Relaxed structures from a DFT study of interstitial Fe at the 90° Shockley partial in Si (Fd-3m)

They can include metastable forms and reference structures, such as a clean host or a free molecule. Learned potentials proposed many of the starting structures, and made any amorphous part.

The defect in the dipole's cell (FeSi576, net moment 2 μB), relaxed in r2SCAN:
577
Lattice="18.8433 -18.9121 -0.0004 21.0148 18.9121 -0.0003 0 0 15.3992" pbc="T T T"
Si 16.457 -12.988 0.049
Si 23.084 -12.991 0.044
Si 18.672 -12.201 0.041
Si 25.256 -12.157 0.036
Si 11.93 -9.848 0.034
Si 14.169 -9.047 0
Si 9.705 -5.787 0.048
Si 30.72 5.798 0.046
Si 26.255 9.057 0
Si 28.494 9.857 0.034
Si 15.168 12.171 0.036
Si 21.753 12.212 0.04
Si 17.341 13.003 0.044
Si 23.968 12.999 0.05
Si 21.008 -16.151 0.104
Si 16.557 -15.348 0.094
Si 7.474 -6.655 0.053
Si 9.695 -3.371 0.069
Si 31.778 -2.886 0.124
Si 5.066 -2.748 0.111
Si 35.361 2.759 0.108
Si 8.647 2.898 0.128
Si 30.731 3.382 0.067
Si 4.341 3.568 0.103
Si 32.951 6.665 0.052
Si 17.241 15.355 0.101
Si 23.87 15.359 0.095
Si 19.418 16.162 0.104
Si 37.946 -0.392 0.194
Si 2.482 0.403 0.196
Si 4.739 -0.392 0.263
Si 35.689 0.404 0.257
Si 31.344 -0.605 0.513
Si 9.09 0.619 0.533
Si 29.074 -0.621 1.401
Si 11.36 0.629 1.422
Si 15.742 -0.395 1.687
Si 18.004 0.396 1.748
Si 24.689 0.411 1.704
Si 26.368 -5.919 1.843
Si 26.429 -3.578 1.808
Si 13.148 -3.473 1.822
Si 19.903 -3.539 1.825
Si 28.644 -2.896 1.791
Si 15.448 -2.741 1.816
Si 22.14 -2.733 1.815
Si 22.424 -0.384 1.753
Si 18.284 2.745 1.811
Si 24.978 2.753 1.818
Si 11.776 2.911 1.782
Si 27.277 3.477 1.827
Si 13.991 3.596 1.8
Si 20.519 3.551 1.822
Si 14.053 5.935 1.841
Si 15.295 -9.837 1.93
Si 21.947 -9.844 1.917
Si 28.52 -9.796 1.863
Si 17.527 -9.053 1.917
Si 24.143 -9.037 1.906
Si 30.737 -6.785 1.859
Si 17.56 -6.69 1.874
Si 24.164 -6.693 1.864
Si 13.084 -5.854 1.879
Si 19.793 -5.899 1.865
Si 20.629 5.91 1.863
Si 27.341 5.858 1.877
Si 16.258 6.704 1.863
Si 22.862 6.7 1.874
Si 9.686 6.8 1.858
Si 16.281 9.049 1.905
Si 22.897 9.063 1.917
Si 11.904 9.81 1.863
Si 25.129 9.848 1.929
Si 18.477 9.855 1.916
Si 17.696 -16.141 2.026
Si 19.893 -15.349 2.021
Si 13.093 -13.015 1.982
Si 19.787 -12.993 1.972
Si 15.32 -12.208 1.968
Si 21.984 -12.198 1.963
Si 10.814 -9.025 1.96
Si 10.827 -6.62 1.961
Si 32.915 -5.977 1.966
Si 6.318 -5.886 1.983
Si 32.854 -3.644 2.04
Si 6.244 -3.514 2.023
Si 34.985 -2.757 2.036
Si 8.465 -2.648 2.03
Si 31.963 2.662 2.027
Si 5.439 2.769 2.038
Si 34.183 3.525 2.019
Si 7.567 3.661 2.04
Si 7.508 5.993 1.967
Si 29.598 6.627 1.961
Si 29.61 9.032 1.96
Si 18.44 12.209 1.962
Si 25.106 12.219 1.969
Si 20.638 13.004 1.971
Si 20.533 15.359 2.02
Si 22.731 16.152 2.027
Si 1.411 -0.399 2.114
Si 39.018 0.411 2.112
Si 34.622 -0.41 2.205
Si 5.805 0.422 2.212
Si 8.085 -0.311 2.393
Si 32.344 0.327 2.375
Si 12.374 -0.304 3.417
Si 28.061 0.294 3.399
Si 25.775 -0.409 3.595
Si 14.668 0.406 3.588
Si 29.648 -3.744 3.739
Si 16.55 -3.539 3.747
Si 23.203 -3.532 3.744
Si 18.812 -2.75 3.744
Si 25.425 -2.741 3.734
Si 12.024 -2.645 3.739
Si 19.079 -0.399 3.68
Si 21.334 0.412 3.673
Si 14.998 2.75 3.717
Si 28.423 2.66 3.734
Si 21.608 2.762 3.741
Si 17.221 3.54 3.741
Si 23.87 3.543 3.743
Si 10.773 3.759 3.733
Si 18.639 -9.841 3.847
Si 25.226 -9.823 3.835
Si 20.853 -9.049 3.836
Si 27.422 -9.046 3.79
Si 14.198 -6.666 3.808
Si 20.884 -6.69 3.795
Si 27.425 -6.725 3.771
Si 29.644 -6.049 3.773
Si 16.452 -5.901 3.794
Si 23.099 -5.887 3.785
Si 17.324 5.897 3.783
Si 23.967 5.907 3.793
Si 10.779 6.064 3.771
Si 12.998 6.741 3.77
Si 19.538 6.7 3.794
Si 26.22 6.676 3.8
Si 13.001 9.061 3.79
Si 19.57 9.059 3.836
Si 26.255 9.057 3.849
Si 15.198 9.837 3.835
Si 21.786 9.851 3.847
Si 16.558 -15.348 3.943
Si 16.457 -12.988 3.899
Si 23.083 -12.991 3.894
Si 18.672 -12.201 3.89
Si 25.256 -12.157 3.886
Si 11.93 -9.848 3.884
Si 14.169 -9.047 3.85
Si 7.474 -6.655 3.903
Si 9.705 -5.787 3.898
Si 9.695 -3.371 3.918
Si 30.74 3.378 3.926
Si 30.722 5.793 3.897
Si 32.951 6.665 3.902
Si 28.494 9.857 3.883
Si 15.168 12.171 3.885
Si 21.753 12.211 3.89
Si 17.341 13.003 3.893
Si 23.968 12.999 3.899
Si 23.87 15.358 3.945
Si 21.008 -16.152 3.954
Si 31.77 -2.873 3.975
Si 5.066 -2.748 3.961
Si 37.947 -0.392 4.042
Si 2.481 0.403 4.046
Si 35.362 2.759 3.957
Si 8.647 2.898 3.978
Si 4.34 3.568 3.953
Si 17.242 15.355 3.95
Si 19.418 16.162 3.953
Si 4.738 -0.392 4.113
Si 35.691 0.404 4.105
Si 31.326 -0.587 4.363
Si 9.09 0.619 4.383
Si 29.072 -0.617 5.291
Si 11.36 0.629 5.272
Fe 27.025 1.128 5.418
Si 15.744 -0.395 5.537
Si 28.643 -2.895 5.635
Si 22.397 -0.395 5.591
Si 18.006 0.396 5.599
Si 24.649 0.411 5.554
Si 11.776 2.911 5.632
Si 13.991 3.597 5.649
Si 28.52 -9.796 5.713
Si 30.737 -6.786 5.708
Si 17.558 -6.692 5.724
Si 24.164 -6.694 5.715
Si 13.084 -5.854 5.729
Si 19.79 -5.902 5.714
Si 26.37 -5.926 5.695
Si 26.434 -3.59 5.658
Si 13.148 -3.473 5.672
Si 19.894 -3.544 5.673
Si 15.449 -2.741 5.666
Si 22.13 -2.743 5.663
Si 18.288 2.745 5.662
Si 24.96 2.751 5.666
Si 27.3 3.502 5.677
Si 20.525 3.55 5.673
Si 14.053 5.935 5.69
Si 20.63 5.909 5.714
Si 27.33 5.877 5.725
Si 16.259 6.705 5.713
Si 22.864 6.699 5.724
Si 9.686 6.8 5.708
Si 11.904 9.81 5.713
Si 13.093 -13.015 5.832
Si 19.787 -12.993 5.822
Si 15.32 -12.208 5.818
Si 21.984 -12.198 5.813
Si 15.294 -9.838 5.78
Si 21.947 -9.844 5.767
Si 17.526 -9.055 5.767
Si 10.814 -9.025 5.809
Si 24.142 -9.037 5.756
Si 10.826 -6.62 5.811
Si 32.914 -5.976 5.813
Si 6.318 -5.887 5.833
Si 7.508 5.993 5.817
Si 29.599 6.626 5.809
Si 16.28 9.049 5.755
Si 29.609 9.033 5.809
Si 22.898 9.062 5.767
Si 25.129 9.847 5.779
Si 18.477 9.855 5.766
Si 18.44 12.209 5.812
Si 25.106 12.218 5.818
Si 20.638 13.004 5.821
Si 17.696 -16.142 5.877
Si 19.893 -15.349 5.871
Si 32.855 -3.643 5.884
Si 6.244 -3.514 5.872
Si 34.987 -2.757 5.884
Si 8.465 -2.648 5.88
Si 31.97 2.658 5.88
Si 5.439 2.769 5.888
Si 34.188 3.525 5.87
Si 7.567 3.661 5.89
Si 20.533 15.359 5.87
Si 22.73 16.152 5.877
Si 1.41 -0.4 5.965
Si 39.016 0.41 5.962
Si 34.623 -0.409 6.052
Si 5.805 0.422 6.061
Si 8.086 -0.311 6.242
Si 32.342 0.32 6.226
Si 12.374 -0.303 7.267
Si 28.062 0.301 7.318
Si 14.668 0.407 7.438
Si 19.084 -0.4 7.529
Si 25.734 -0.388 7.461
Si 21.341 0.411 7.532
Si 27.422 -9.049 7.641
Si 20.883 -6.69 7.644
Si 27.425 -6.73 7.623
Si 29.644 -6.053 7.622
Si 16.452 -5.901 7.644
Si 23.097 -5.886 7.634
Si 29.649 -3.748 7.582
Si 16.551 -3.538 7.597
Si 23.2 -3.529 7.592
Si 18.813 -2.75 7.595
Si 25.42 -2.733 7.563
Si 12.025 -2.645 7.589
Si 14.998 2.75 7.566
Si 28.423 2.664 7.598
Si 21.615 2.762 7.595
Si 17.221 3.54 7.59
Si 23.878 3.544 7.606
Si 10.773 3.759 7.583
Si 17.324 5.897 7.632
Si 23.97 5.908 7.644
Si 10.779 6.064 7.621
Si 12.998 6.741 7.62
Si 19.538 6.7 7.643
Si 13.001 9.061 7.64
Si 16.457 -12.988 7.749
Si 23.083 -12.992 7.744
Si 18.672 -12.201 7.74
Si 25.255 -12.158 7.735
Si 11.931 -9.847 7.733
Si 18.638 -9.841 7.697
Si 25.225 -9.824 7.685
Si 14.17 -9.047 7.7
Si 20.853 -9.048 7.686
Si 14.198 -6.666 7.658
Si 9.705 -5.787 7.748
Si 30.722 5.799 7.747
Si 26.222 6.678 7.662
Si 19.57 9.059 7.685
Si 26.255 9.06 7.7
Si 15.197 9.838 7.684
Si 21.785 9.851 7.696
Si 28.495 9.858 7.734
Si 15.167 12.172 7.733
Si 21.753 12.211 7.74
Si 17.341 13.003 7.743
Si 23.968 12.998 7.749
Si 21.008 -16.152 7.804
Si 16.558 -15.348 7.794
Si 7.475 -6.655 7.753
Si 9.695 -3.37 7.768
Si 31.775 -2.886 7.823
Si 5.066 -2.748 7.81
Si 35.362 2.759 7.809
Si 8.647 2.898 7.827
Si 30.745 3.385 7.766
Si 4.34 3.568 7.802
Si 32.952 6.667 7.752
Si 17.241 15.355 7.8
Si 23.87 15.358 7.794
Si 19.418 16.162 7.803
Si 37.945 -0.393 7.894
Si 2.481 0.403 7.896
Si 4.738 -0.392 7.962
Si 35.687 0.402 7.957
Si 31.336 -0.606 8.215
Si 9.09 0.619 8.233
Si 11.36 0.629 9.122
Si 29.079 -0.631 9.151
Si 15.745 -0.395 9.387
Si 18.008 0.396 9.449
Si 24.663 0.417 9.399
Si 26.368 -5.921 9.541
Si 26.426 -3.581 9.499
Si 13.148 -3.472 9.522
Si 19.9 -3.54 9.524
Si 28.647 -2.913 9.486
Si 15.449 -2.74 9.516
Si 22.136 -2.733 9.514
Si 22.409 -0.383 9.455
Si 18.286 2.745 9.511
Si 24.975 2.756 9.526
Si 11.776 2.911 9.482
Si 27.273 3.484 9.52
Si 13.991 3.597 9.499
Si 20.523 3.551 9.522
Si 14.053 5.935 9.54
Si 15.295 -9.837 9.629
Si 21.947 -9.843 9.616
Si 28.52 -9.797 9.563
Si 17.526 -9.054 9.617
Si 24.143 -9.037 9.605
Si 30.738 -6.788 9.559
Si 17.559 -6.691 9.574
Si 24.163 -6.692 9.564
Si 13.085 -5.853 9.578
Si 19.792 -5.899 9.565
Si 20.63 5.91 9.564
Si 27.339 5.864 9.578
Si 16.259 6.705 9.562
Si 22.863 6.701 9.574
Si 9.686 6.799 9.558
Si 16.28 9.049 9.604
Si 22.897 9.064 9.616
Si 11.904 9.809 9.563
Si 25.129 9.849 9.63
Si 18.477 9.855 9.615
Si 17.697 -16.142 9.727
Si 19.893 -15.349 9.721
Si 13.093 -13.016 9.682
Si 19.787 -12.993 9.671
Si 15.319 -12.208 9.668
Si 21.984 -12.198 9.663
Si 10.814 -9.024 9.659
Si 10.827 -6.619 9.661
Si 32.916 -5.98 9.665
Si 6.318 -5.886 9.683
Si 32.856 -3.648 9.736
Si 6.244 -3.514 9.722
Si 34.986 -2.758 9.735
Si 8.465 -2.648 9.73
Si 31.965 2.658 9.728
Si 5.438 2.769 9.738
Si 34.185 3.524 9.721
Si 7.567 3.661 9.74
Si 7.508 5.992 9.666
Si 29.597 6.629 9.66
Si 29.61 9.034 9.659
Si 18.44 12.209 9.661
Si 25.105 12.219 9.668
Si 20.638 13.003 9.671
Si 20.533 15.359 9.72
Si 22.73 16.152 9.727
Si 1.411 -0.4 9.814
Si 39.017 0.41 9.811
Si 34.621 -0.411 9.906
Si 5.805 0.422 9.911
Si 8.085 -0.311 10.092
Si 32.339 0.318 10.08
Si 12.375 -0.304 11.117
Si 28.038 0.317 11.124
Si 25.746 -0.394 11.292
Si 14.67 0.406 11.287
Si 29.651 -3.751 11.44
Si 16.552 -3.538 11.447
Si 23.201 -3.529 11.443
Si 18.813 -2.75 11.445
Si 25.423 -2.737 11.419
Si 12.025 -2.645 11.439
Si 19.08 -0.398 11.383
Si 21.333 0.411 11.385
Si 14.998 2.75 11.416
Si 28.399 2.658 11.437
Si 21.608 2.762 11.445
Si 17.221 3.54 11.44
Si 10.773 3.758 11.433
Si 18.639 -9.841 11.547
Si 25.225 -9.824 11.535
Si 14.169 -9.047 11.55
Si 20.853 -9.048 11.536
Si 27.421 -9.047 11.49
Si 14.198 -6.666 11.508
Si 20.884 -6.689 11.494
Si 27.423 -6.727 11.471
Si 29.644 -6.055 11.473
Si 16.452 -5.901 11.494
Si 23.098 -5.885 11.484
Si 23.869 3.552 11.452
Si 17.324 5.897 11.482
Si 23.97 5.914 11.495
Si 10.779 6.063 11.471
Si 12.998 6.74 11.47
Si 19.538 6.7 11.494
Si 26.225 6.678 11.507
Si 13.001 9.06 11.49
Si 19.57 9.059 11.535
Si 26.255 9.059 11.55
Si 15.198 9.836 11.534
Si 21.785 9.851 11.547
Si 16.558 -15.348 11.644
Si 16.457 -12.988 11.599
Si 23.083 -12.991 11.594
Si 18.672 -12.201 11.59
Si 25.256 -12.158 11.585
Si 11.93 -9.848 11.583
Si 7.475 -6.655 11.603
Si 9.705 -5.787 11.598
Si 9.695 -3.37 11.618
Si 30.731 3.381 11.615
Si 30.719 5.797 11.596
Si 32.95 6.665 11.601
Si 28.494 9.859 11.583
Si 15.168 12.169 11.584
Si 21.753 12.212 11.59
Si 17.341 13.002 11.593
Si 23.968 12.999 11.599
Si 17.242 15.355 11.65
Si 23.869 15.359 11.644
Si 21.008 -16.152 11.654
Si 31.776 -2.887 11.675
Si 5.066 -2.748 11.66
Si 37.947 -0.393 11.742
Si 2.481 0.403 11.745
Si 35.362 2.759 11.659
Si 8.647 2.897 11.677
Si 4.341 3.568 11.652
Si 19.418 16.162 11.653
Si 4.739 -0.392 11.812
Si 35.691 0.403 11.805
Si 31.334 -0.608 12.073
Si 9.09 0.619 12.082
Si 29.064 -0.617 12.971
Si 11.36 0.629 12.971
Si 15.744 -0.395 13.238
Si 24.676 0.407 13.244
Si 28.647 -2.898 13.336
Si 22.414 -0.384 13.3
Si 18.006 0.396 13.302
Si 11.776 2.91 13.332
Si 13.99 3.596 13.349
Si 28.52 -9.796 13.413
Si 30.738 -6.787 13.41
Si 17.56 -6.69 13.424
Si 24.164 -6.692 13.414
Si 13.085 -5.853 13.428
Si 19.792 -5.899 13.415
Si 26.369 -5.921 13.392
Si 26.431 -3.582 13.353
Si 13.149 -3.473 13.372
Si 19.901 -3.54 13.374
Si 15.449 -2.741 13.366
Si 22.136 -2.734 13.364
Si 18.285 2.745 13.362
Si 24.975 2.752 13.368
Si 27.275 3.485 13.371
Si 20.522 3.551 13.374
Si 14.053 5.935 13.39
Si 20.63 5.91 13.414
Si 27.339 5.865 13.427
Si 16.258 6.705 13.412
Si 22.863 6.702 13.425
Si 9.686 6.8 13.408
Si 11.904 9.809 13.414
Si 13.093 -13.015 13.532
Si 19.787 -12.993 13.521
Si 15.32 -12.208 13.518
Si 21.985 -12.197 13.513
Si 15.295 -9.837 13.479
Si 21.947 -9.843 13.466
Si 17.527 -9.054 13.467
Si 10.815 -9.024 13.509
Si 24.143 -9.036 13.455
Si 10.827 -6.619 13.51
Si 32.917 -5.982 13.514
Si 6.318 -5.886 13.533
Si 7.508 5.993 13.516
Si 29.597 6.63 13.509
Si 16.28 9.049 13.455
Si 29.61 9.035 13.509
Si 22.897 9.065 13.467
Si 25.129 9.848 13.48
Si 18.477 9.855 13.465
Si 18.44 12.209 13.512
Si 25.106 12.219 13.518
Si 20.638 13.004 13.521
Si 17.697 -16.141 13.577
Si 19.894 -15.348 13.57
Si 32.858 -3.65 13.586
Si 6.244 -3.514 13.572
Si 34.987 -2.758 13.585
Si 8.465 -2.648 13.58
Si 31.961 2.66 13.577
Si 5.439 2.769 13.588
Si 34.182 3.525 13.569
Si 7.567 3.661 13.59
Si 20.533 15.359 13.57
Si 22.73 16.152 13.577
Si 1.411 -0.399 13.664
Si 39.017 0.41 13.662
Si 34.625 -0.41 13.753
Si 5.806 0.422 13.761
Si 8.086 -0.311 13.942
Si 32.347 0.323 13.927
Si 12.373 -0.304 14.967
Si 28.046 0.321 14.962
Si 25.753 -0.391 15.146
Si 14.666 0.406 15.137
Si 19.085 -0.399 15.232
Si 21.343 0.409 15.234
Si 27.422 -9.046 15.34
Si 20.885 -6.689 15.344
Si 27.424 -6.726 15.322
Si 29.643 -6.049 15.323
Si 16.453 -5.901 15.344
Si 23.099 -5.885 15.334
Si 29.649 -3.743 15.289
Si 16.552 -3.538 15.297
Si 23.203 -3.528 15.292
Si 18.814 -2.75 15.295
Si 25.425 -2.735 15.271
Si 12.024 -2.646 15.289
Si 14.997 2.75 15.265
Si 28.4 2.66 15.289
Si 21.61 2.76 15.295
Si 17.218 3.54 15.29
Si 23.873 3.548 15.299
Si 10.773 3.759 15.283
Si 17.323 5.897 15.332
Si 23.971 5.911 15.344
Si 10.779 6.064 15.321
Si 12.998 6.74 15.32
Si 19.537 6.701 15.343
Si 13.002 9.06 15.34
Si 18.639 -9.841 15.397
Si 25.226 -9.823 15.385
Si 20.854 -9.047 15.386
Si 14.198 -6.666 15.358
Si 26.226 6.675 15.358
Si 19.57 9.059 15.385
Si 15.198 9.837 15.385
Si 21.785 9.852 15.397
